Relaxed structures: R-3m HgIn(11-20) on I4/mmm TaNi2(112)

3 cells of HgIn(11-20) on 4 of TaNi2(112), with [1-100] along [3-1-1]; the film is strained by −0.6% and −2.9% in the plane and +3.2% along its normal. The learned potential PET-MAD placed the film on the substrate, for up to three pairs of terminations. DFT then relaxed up to 6 Å on each side of the interface, with the rest of the substrate held and the rest of the film rigid, and the same atoms of each slab alone.

The interface (21 Hg, 21 In, 48 Ni and 24 Ta atoms), relaxed in r2SCAN+rVV10:
114
Lattice="4.4333 4.4888 0 -8.8666 8.9776 0 0 0 38.4" pbc="T T F"
Ni -0.009 4.209 7.55
Ni -4.443 8.698 7.55
Ni -0.01 8.698 7.55
Ni -4.443 13.187 7.55
Ta -2.224 5.506 7.975
Ta 2.21 5.506 7.975
Ta -6.657 9.995 7.975
Ta -2.224 9.995 7.975
Ni -0.007 2.038 8.678
Ni -4.44 6.527 8.678
Ni -0.007 6.527 8.678
Ni -4.44 11.016 8.678
Ni -2.222 3.302 9.071
Ni 2.211 3.302 9.071
Ni -6.655 7.791 9.071
Ni -2.222 7.791 9.071
Ta -0.004 4.335 9.897
Ta -4.438 8.824 9.897
Ta -0.004 8.824 9.897
Ta -4.438 13.313 9.897
Ni -2.221 5.557 10.411
Ni 2.212 5.557 10.411
Ni -6.654 10.046 10.411
Ni -2.221 10.046 10.411
Ni -0.003 2.11 11.22
Ni -4.436 6.599 11.22
Ni -0.003 6.599 11.22
Ni -4.436 11.087 11.22
Ta -2.218 3.286 11.782
Ta 2.216 3.286 11.782
Ta -6.651 7.775 11.782
Ta -2.218 7.775 11.782
Ni -0.001 4.385 12.466
Ni -4.435 8.874 12.466
Ni -0.001 8.874 12.466
Ni -4.435 13.363 12.466
Ni -2.215 5.568 13.002
Ni 2.223 5.572 13.002
Ni -6.645 10.062 13.001
Ni -2.215 10.059 13
Ta -4.427 6.648 13.748
Ta 0.009 6.642 13.748
Ta -4.428 11.135 13.749
Ta 0.01 2.156 13.754
Ni -2.206 3.354 14.279
Ni 2.225 3.359 14.276
Ni -6.643 7.849 14.264
Ni -2.202 7.842 14.269
Ni 0.013 4.35 15.129
Ni -4.422 8.849 15.107
Ni 0.009 8.859 15.094
Ni -4.42 13.338 15.129
Ta -2.205 5.601 15.597
Ta 2.234 5.604 15.605
Ta -6.633 10.095 15.603
Ta -2.207 10.088 15.593
Ni 0.011 6.606 16.415
Ni -4.406 11.08 16.442
Ni 0.018 2.101 16.462
Ni -4.418 6.594 16.453
Ni -2.192 3.425 16.805
Ni 2.239 3.426 16.789
Ni -6.62 7.906 16.761
Ni -2.205 7.914 16.775
Ta 0.016 4.396 17.609
Ta -4.414 8.842 17.602
Ta 0.008 8.846 17.575
Ta -4.375 13.31 17.607
Ni -6.59 10.25 18.049
Ni 2.195 5.744 18.054
Ni -2.256 5.792 18.07
Ni -2.166 10.246 18.059
Hg -0.007 2.035 19.381
Hg 0.006 6.495 19.54
In 2.358 3.675 19.607
Hg -6.519 8.197 19.63
In -2.21 3.795 19.66
In -4.409 6.331 19.663
In -2.228 8.247 19.664
Hg -4.363 10.765 19.696
Hg 0.244 4.273 21.477
In -8.521 9.183 21.542
In 0.814 8.081 22.253
In -3.369 10.726 22.456
Hg -4.768 6.415 22.552
Hg -2.17 8.084 22.573
In 2.5 3.065 22.986
Hg -5.98 9.023 23.173
Hg -1.388 1.858 23.301
In -1.267 5.486 23.495
In 0.763 1.101 25.229
Hg 0.762 4.093 25.229
Hg -3.671 5.59 25.229
In 0.763 7.086 25.229
In -3.671 8.582 25.229
Hg -3.671 11.575 25.229
Hg -1.456 1.841 27.055
In 2.98 3.338 27.056
In -1.454 4.834 27.056
In -5.887 6.331 27.056
Hg -1.456 7.826 27.055
Hg -5.889 9.323 27.055
In 0.763 1.098 28.888
Hg 0.762 4.09 28.922
Hg -3.672 5.586 28.922
In 0.763 7.083 28.888
In -3.67 8.58 28.888
Hg -3.672 11.571 28.922
In 2.98 3.349 30.717
In -1.454 4.845 30.717
In -5.887 6.342 30.717
Hg -1.449 1.852 30.875
Hg -1.449 7.837 30.875
Hg -5.883 9.333 30.875

The strained slab of R-3m HgIn(11-20) alone (21 Hg and 21 In atoms), relaxed in r2SCAN+rVV10:
42
Lattice="4.4333 4.4888 0 -8.8666 8.9776 0 0 0 25.6" pbc="T T F"
Hg -2.833 11.586 7
In -4.353 6.23 7.237
Hg 0.08 6.575 7.233
Hg -1.422 1.572 7.3
In -2.175 8.55 7.257
In -1.988 4.421 7.416
Hg -5.102 9.19 7.518
In -5.65 12.111 7.618
In -7.843 9.695 8.784
Hg 0.649 3.898 8.883
In 0.892 8.012 9.957
In -3.426 10.432 10.038
Hg -4.85 6.271 10.197
Hg -2.115 7.745 10.175
Hg -1.148 1.816 10.822
In 3.02 3.309 10.881
Hg -5.979 8.914 10.94
In -1.057 5.14 10.954
In 0.921 1.04 12.806
Hg 0.92 4.032 12.806
Hg -3.513 5.529 12.806
In 0.921 7.025 12.806
In -3.513 8.521 12.806
Hg -3.513 11.514 12.806
Hg -1.298 1.78 14.632
In 3.138 3.277 14.633
In -1.296 4.773 14.633
In -5.729 6.269 14.633
Hg -1.298 7.765 14.632
Hg -5.731 9.261 14.632
In 0.921 1.037 16.465
Hg 0.92 4.029 16.499
Hg -3.514 5.525 16.499
In 0.921 7.022 16.465
In -3.512 8.518 16.465
Hg -3.514 11.51 16.499
In 3.138 3.288 18.294
In -1.296 4.784 18.294
In -5.729 6.28 18.294
Hg -1.291 1.791 18.452
Hg -1.291 7.776 18.452
Hg -5.725 9.272 18.452

The interface (21 Hg, 21 In, 48 Ni and 24 Ta atoms), relaxed in r2SCAN+rVV10:
114
Lattice="4.4333 4.4888 0 -8.8666 8.9776 0 0 0 38.4" pbc="T T F"
Ta -0.004 2.094 7.641
Ta -4.437 6.582 7.641
Ta -0.004 6.582 7.641
Ta -4.437 11.071 7.641
Ni -2.22 3.115 8.177
Ni 2.213 3.115 8.177
Ni -6.654 7.604 8.177
Ni -2.22 7.604 8.177
Ni -0.003 4.336 8.716
Ni -4.436 8.825 8.716
Ni -0.003 8.825 8.716
Ni -4.436 13.314 8.716
Ta -2.221 5.449 9.38
Ta 2.212 5.449 9.38
Ta -6.654 9.938 9.38
Ta -2.221 9.938 9.38
Ni -0.011 2.11 10.052
Ni -4.445 6.599 10.052
Ni -0.011 6.599 10.052
Ni -4.445 11.088 10.052
Ni -2.227 3.237 10.715
Ni 2.206 3.237 10.715
Ni -6.66 7.726 10.715
Ni -2.227 7.726 10.715
Ta -0.003 4.371 11.355
Ta -4.436 8.86 11.355
Ta -0.003 8.86 11.355
Ta -4.436 13.349 11.355
Ni -2.215 5.504 11.956
Ni 2.218 5.504 11.956
Ni -6.648 9.993 11.956
Ni -2.215 9.993 11.956
Ni 0.003 2.148 12.631
Ni -4.43 6.637 12.631
Ni 0.003 6.637 12.631
Ni -4.43 11.126 12.631
Ta -2.209 3.261 13.282
Ta 2.218 3.26 13.301
Ta -6.648 7.763 13.295
Ta -2.224 7.764 13.279
Ni 0.004 4.423 13.85
Ni -4.434 8.908 13.867
Ni 0.001 8.913 13.887
Ni -4.433 13.405 13.859
Ni -2.21 5.515 14.562
Ni -6.649 9.981 14.647
Ni -2.222 10.017 14.57
Ni 2.22 5.469 14.658
Ta 0.004 2.191 15.197
Ta -4.434 6.669 15.208
Ta 0.008 6.69 15.158
Ta -4.444 11.175 15.191
Ni -2.21 3.264 15.874
Ni -6.664 7.762 15.932
Ni -2.22 7.772 15.875
Ni 2.219 3.239 15.961
Ni 0.011 4.498 16.326
Ni -0.014 0.02 16.359
Ni -4.456 8.985 16.352
Ni 0.005 8.971 16.489
Ta -2.211 5.552 17.107
Ta -2.201 10.046 17.139
Ta 2.191 5.538 17.207
Ta -6.66 10.008 17.241
Ni 0.005 6.789 17.565
Ni -4.455 11.273 17.631
Ni -0.031 2.299 17.657
Ni -4.406 6.738 17.692
Ni -2.343 3.372 18.345
Ni -2.055 7.883 18.398
Ni 2.183 3.308 18.47
Ni -6.658 7.771 18.523
In 4.382 4.499 19.044
Hg -0.049 4.586 19.032
In -4.338 8.967 19.002
Hg -2.834 5.762 19.887
In 0.085 7.56 20.037
In -1.375 10.166 19.955
Hg -6.529 10.24 20.348
Hg -1.298 2.356 20.545
In 2.008 3.986 21.025
Hg -3.142 12.033 21.298
Hg -3.272 8.452 21.635
Hg 0.5 5.992 22.524
In -2.423 5.371 22.601
In -5.239 10.336 23.041
In -0.776 8.57 23.137
In -0.371 3.032 23.201
Hg 3.963 4.487 23.21
Hg -5.311 7.071 23.21
Hg 1.709 2.409 25.145
Hg -2.724 3.905 25.145
In 1.709 5.402 25.145
In -2.724 6.898 25.145
In -7.157 8.394 25.145
Hg -2.724 9.89 25.145
In -0.507 3.15 26.972
Hg 3.924 4.646 26.971
Hg -0.509 6.142 26.971
Hg -4.942 7.638 26.971
In -0.507 9.135 26.972
In -4.94 10.631 26.972
Hg 1.709 2.405 28.838
Hg -2.725 3.902 28.838
In 1.71 5.399 28.804
In -2.723 6.895 28.804
In -7.156 8.391 28.804
Hg -2.725 9.887 28.838
In -0.507 3.161 30.633
In -0.507 9.146 30.633
In -4.94 10.642 30.633
Hg 3.931 4.656 30.791
Hg -0.502 6.152 30.791
Hg -4.936 7.648 30.791

The interface (21 Hg, 21 In, 48 Ni and 24 Ta atoms), relaxed in r2SCAN+rVV10:
114
Lattice="4.4333 4.4888 0 -8.8666 8.9776 0 0 0 38.4" pbc="T T F"
Ni -2.233 3.184 7.654
Ni 2.2 3.184 7.654
Ni -6.667 7.673 7.654
Ni -2.233 7.673 7.654
Ni -0.008 4.34 8.05
Ni -4.441 8.829 8.05
Ni -0.008 8.829 8.05
Ni -4.441 13.317 8.05
Ta -2.22 5.456 8.702
Ta 2.213 5.456 8.702
Ta -6.653 9.944 8.702
Ta -2.22 9.944 8.702
Ni 0 2.174 9.063
Ni -4.434 6.663 9.063
Ni 0 6.663 9.063
Ni -4.434 11.152 9.063
Ni -2.215 3.153 10.053
Ni 2.218 3.153 10.053
Ni -6.649 7.641 10.053
Ni -2.215 7.641 10.053
Ta -0.001 4.381 10.495
Ta -4.435 8.87 10.495
Ta -0.002 8.87 10.495
Ta -4.435 13.358 10.495
Ni -2.221 5.438 11.234
Ni 2.212 5.438 11.234
Ni -6.655 9.927 11.234
Ni -2.221 9.927 11.234
Ni -0.003 2.163 11.736
Ni -4.437 6.652 11.736
Ni -0.003 6.652 11.736
Ni -4.437 11.14 11.736
Ta -2.218 3.261 12.497
Ta 2.216 3.261 12.497
Ta -6.651 7.75 12.497
Ta -2.218 7.75 12.497
Ni -0.004 4.415 13.111
Ni -4.431 8.904 13.087
Ni 0 8.902 13.11
Ni -4.434 13.395 13.082
Ni -2.221 5.544 13.774
Ni 2.217 5.514 13.787
Ni -6.651 9.996 13.801
Ni -2.216 10.014 13.822
Ta -0.003 2.163 14.372
Ta -4.434 6.659 14.386
Ta 0.001 6.651 14.386
Ta -4.431 11.148 14.38
Ni -2.229 3.327 14.96
Ni 2.201 3.297 15.022
Ni -2.208 7.817 15.034
Ni -6.64 7.787 15.072
Ni -4.404 8.917 15.677
Ni 0.005 8.88 15.747
Ni -4.434 13.387 15.678
Ni -0.035 4.382 15.755
Ta -2.209 5.616 16.291
Ta 2.193 5.574 16.301
Ta -6.646 10.028 16.317
Ta -2.185 10.103 16.372
Ni 0.002 2.129 17.009
Ni -4.427 11.18 17.034
Ni 0.024 6.582 17.102
Ni -4.436 6.654 17.087
Ni -2.124 3.455 17.36
Ni 2.19 3.367 17.476
Ni -2.16 7.924 17.52
Ni -6.686 7.92 17.627
Ta 4.268 4.47 18.218
Ta -4.341 8.929 18.198
Ta 0.054 4.253 18.307
Ta 0.048 8.803 18.262
Hg -2.103 5.881 19.252
In 1.794 6.541 19.319
In -6.688 10.276 19.289
In -5.067 6.669 19.828
Hg -3.598 11.261 19.769
Hg 2.351 3.946 20.34
In -2.195 8.604 20.251
Hg -0.157 2.246 20.78
Hg -3.856 3.975 21.214
In -0.242 5.186 21.36
Hg -4.882 9.113 21.381
In -4.084 13.094 21.932
Hg -6.306 6.952 22.934
In -2.072 2.723 23.154
Hg -2.36 5.721 23.225
Hg 2.057 4.333 23.277
In -2.287 8.607 23.294
In -6.531 10.45 23.285
Hg 0.023 2.077 25.12
In 0.022 5.07 25.12
In -4.411 6.566 25.12
Hg 0.022 8.062 25.12
Hg -4.411 9.559 25.12
In -4.411 12.551 25.12
In -2.194 2.818 26.946
Hg 2.237 4.314 26.946
Hg -2.196 5.81 26.946
Hg -6.629 7.306 26.946
In -2.194 8.803 26.946
In -6.627 10.3 26.946
Hg 0.022 2.074 28.812
In 0.023 5.067 28.778
In -4.41 6.564 28.778
Hg 0.022 8.059 28.812
Hg -4.412 9.555 28.812
In -4.41 12.548 28.778
In -2.194 2.829 30.607
In -2.194 8.814 30.607
In -6.627 10.311 30.607
Hg 2.244 4.324 30.765
Hg -2.189 5.821 30.765
Hg -6.623 7.317 30.765
